Relaxed crystal structures

Zr2CoGe2 (C2/m), relaxed in r2SCAN:
{"group": "C2/m", "cell": {"a": 9.978, "b": 3.997, "c": 9.621, "beta": 118.28}, "sites": [["Zr", "4i", -0.0024, 0, 0.1717], ["Zr", "4i", 0.1852, 0, 0.5995], ["Co", "4i", 0.2779, 0, 0.1292], ["Ge", "4i", 0.3521, 0, 0.9251], ["Ge", "4i", 0.4817, 0, 0.6247]]}
